Relaxed crystal structures

MnCo2Pt (P-6m2), relaxed in r2SCAN:
{"group": "P-6m2", "cell": {"a": 2.672, "c": 8.426}, "sites": [["Mn", "1a", 0, 0, 0], ["Co", "2h", "1/3", "2/3", 0.2433], ["Pt", "1b", 0, 0, 0.5]]}
